Relaxed structures: P-31m SrSb2O6(11-20) on P42/mnm TiO2(101)

1 cell of SrSb2O6(11-20) on 2 of TiO2(101), with [0001] along [10-1]; the film is strained by +2.1% and +0.2% in the plane and −0.5% along its normal. The learned potential PET-MAD placed the film on the substrate, for up to three pairs of terminations. DFT then relaxed up to 6 Å on each side of the interface, with the rest of the substrate held and the rest of the film rigid, and the same atoms of each slab alone.

The interface (106 O, 14 Sb, 7 Sr and 32 Ti atoms), relaxed in r2SCAN+rVV10:
159
Lattice="0 5.4581 0 -9.175 0 0 0 0 51.2" pbc="T T F"
O -8.214 1.795 6.615
O -3.626 1.795 6.615
O -7.845 4.523 6.616
O -3.257 4.523 6.616
Ti -8.947 0.342 7.42
Ti -4.359 0.342 7.42
Ti -7.109 3.07 7.42
Ti -2.522 3.07 7.42
O -5.978 1.435 8.06
O -1.391 1.435 8.06
O -5.492 4.165 8.061
O -0.904 4.165 8.061
O -8.252 0.213 9.093
O -3.664 0.213 9.093
O -7.805 2.943 9.093
O -3.218 2.943 9.093
Ti -6.774 1.361 9.773
Ti -2.187 1.361 9.773
Ti -4.694 4.089 9.771
Ti -0.107 4.089 9.771
O -5.501 2.569 10.562
O -0.913 2.569 10.562
O -5.969 5.298 10.562
O -1.381 5.298 10.562
O -7.771 1.347 11.53
O -3.183 1.347 11.53
O -8.284 4.076 11.532
O -3.697 4.076 11.532
Ti -4.588 2.554 12.299
Ti 0 2.554 12.299
Ti -6.881 5.283 12.299
Ti -2.294 5.283 12.299
O -5.485 0.998 13.055
O -0.898 0.998 13.055
O -5.983 3.727 13.055
O -1.396 3.727 13.055
O -8.277 2.507 14.028
O -3.689 2.507 14.028
O -7.779 5.237 14.028
O -3.192 5.237 14.028
Ti -4.588 0.952 14.784
Ti 0 0.952 14.784
Ti -6.881 3.681 14.784
Ti -2.294 3.681 14.784
O -5.983 2.125 15.54
O -1.396 2.125 15.54
O -5.485 4.854 15.54
O -0.898 4.854 15.54
O -8.277 0.905 16.514
O -3.689 0.905 16.514
O -7.779 3.634 16.514
O -3.192 3.634 16.514
Ti -6.881 2.078 17.27
Ti -2.294 2.078 17.27
Ti -4.588 4.807 17.27
Ti 0 4.807 17.27
O -5.983 0.522 18.026
O -1.396 0.522 18.026
O -5.485 3.251 18.026
O -0.898 3.251 18.026
O -7.779 2.032 18.999
O -3.192 2.032 18.999
O -8.277 4.761 18.999
O -3.689 4.761 18.999
Ti -6.881 0.476 19.756
Ti -2.294 0.476 19.756
Ti -4.588 3.205 19.756
Ti 0 3.205 19.756
O -5.475 1.663 20.514
O -5.966 4.39 20.48
O -1.366 4.388 20.51
O -0.882 1.66 20.559
O -7.761 0.444 21.501
O -3.167 0.421 21.475
O -8.244 3.154 21.463
O -3.648 3.155 21.488
Ti -9.108 1.636 22.22
Ti -4.595 1.685 22.197
Ti -6.94 4.275 22.326
Ti -2.254 4.367 22.267
O -5.491 0.037 22.945
O -0.844 0.079 22.98
O -5.922 2.766 23.032
O -1.302 2.842 23.067
O -3.642 1.521 23.901
O -7.779 4.277 23.936
O -3.12 4.357 23.965
O -8.154 1.542 24.059
Ti -4.697 5.301 24.544
Ti -9.171 0.118 24.665
Ti -2.376 2.534 24.662
Ti -6.687 2.632 24.962
O -1.335 1.258 25.324
O -5.585 1.261 25.5
O -5.618 4.062 25.463
O -0.12 4.421 26.096
O -3.199 3.247 26.299
O -7.451 2.482 26.741
Sb -8.697 3.565 27.727
O -1.02 2.295 27.765
Sr -5.759 1.079 27.978
Sb -2.445 3.616 27.964
O -1.01 4.744 28.576
O -7.411 4.84 28.596
O -3.864 4.852 28.65
O -8.334 2.622 29.479
O -3.004 2.579 29.516
O -5.66 2.797 29.798
Sr -1.029 1.15 30.258
Sb -7.195 3.911 30.374
Sb -4.168 3.922 30.41
O -5.681 5.131 30.883
O -8.518 5.042 31.33
O -2.799 5.03 31.326
O -7.33 2.89 32.08
O -3.999 2.893 32.094
O -1.071 2.846 32.36
Sr -5.656 1.235 33.008
Sb -8.717 3.963 33.008
Sb -2.593 3.962 33.007
O -1.064 5.079 33.656
O -7.374 5.076 33.992
O -3.924 5.077 33.993
O -2.799 2.849 34.649
O -8.521 2.85 34.651
O -5.658 2.846 34.988
Sr -1.069 1.235 35.637
Sb -7.181 3.962 35.635
Sb -4.129 3.963 35.636
O -5.652 5.079 36.284
O -8.512 5.077 36.622
O -2.786 5.076 36.62
O -7.387 2.849 37.277
O -3.934 2.85 37.279
O -1.071 2.846 37.617
Sr -5.656 1.235 38.266
Sb -8.717 3.963 38.265
Sb -2.593 3.962 38.264
O -1.064 5.079 38.913
O -7.374 5.076 39.249
O -3.924 5.077 39.25
O -8.514 2.858 39.921
O -2.791 2.857 39.922
O -5.652 2.822 40.318
Sb -7.184 3.971 40.905
Sb -4.119 3.971 40.907
Sr -1.065 1.386 41.029
O -5.652 5.087 41.552
O -8.499 5.219 41.742
O -2.805 5.22 41.744
O -7.508 2.98 42.613
O -3.796 2.982 42.616
O -1.065 3.118 43.306
Sr -5.65 1.13 43.54
Sb -8.7 4.401 43.511
Sb -2.603 4.402 43.513
O -1.064 0.127 43.929
O -7.369 5.146 44.56
O -3.934 5.141 44.566

The strained slab of P-31m SrSb2O6(11-20) alone (42 O, 14 Sb and 7 Sr atoms), relaxed in r2SCAN+rVV10:
63
Lattice="0 5.4581 0 -9.175 0 0 0 0 32" pbc="T T F"
O -7.389 2.707 7.1
O -3.913 2.707 7.099
O -1.064 2.233 7.87
Sr -5.651 1.281 8.147
Sb -8.703 3.458 8.149
Sb -2.6 3.458 8.15
O -1.064 4.744 8.249
O -7.542 4.921 9.006
O -3.76 4.922 9.007
O -8.476 2.694 9.936
O -2.827 2.693 9.936
O -5.651 2.869 10.078
Sr -1.063 1.043 10.528
Sb -7.177 3.977 10.731
Sb -4.125 3.977 10.731
O -5.651 5.169 11.235
O -8.52 5.074 11.698
O -2.781 5.075 11.698
O -7.298 2.929 12.416
O -4.006 2.93 12.416
O -1.066 2.848 12.711
Sr -5.652 1.238 13.36
Sb -8.712 3.966 13.359
Sb -2.588 3.965 13.358
O -1.06 5.082 14.007
O -7.369 5.079 14.343
O -3.92 5.08 14.345
O -8.517 2.852 15.002
O -2.795 2.852 15
O -5.654 2.848 15.339
Sr -1.064 1.238 15.988
Sb -7.176 3.965 15.986
Sb -4.125 3.966 15.987
O -5.647 5.082 16.636
O -8.507 5.08 16.973
O -2.781 5.079 16.971
O -7.382 2.852 17.628
O -3.929 2.852 17.63
O -1.066 2.848 17.968
Sr -5.652 1.238 18.617
Sb -8.712 3.966 18.616
Sb -2.588 3.965 18.615
O -1.06 5.082 19.264
O -7.369 5.079 19.6
O -3.92 5.08 19.602
O -8.51 2.861 20.272
O -2.787 2.86 20.273
O -5.647 2.825 20.669
Sb -7.179 3.974 21.256
Sb -4.115 3.974 21.258
Sr -1.061 1.389 21.381
O -5.648 5.089 21.904
O -8.494 5.222 22.093
O -2.8 5.223 22.095
O -7.503 2.982 22.965
O -3.791 2.985 22.967
O -1.06 3.12 23.657
Sr -5.646 1.132 23.891
Sb -8.695 4.404 23.862
Sb -2.598 4.405 23.865
O -1.059 0.13 24.28
O -7.365 5.148 24.911
O -3.93 5.144 24.917
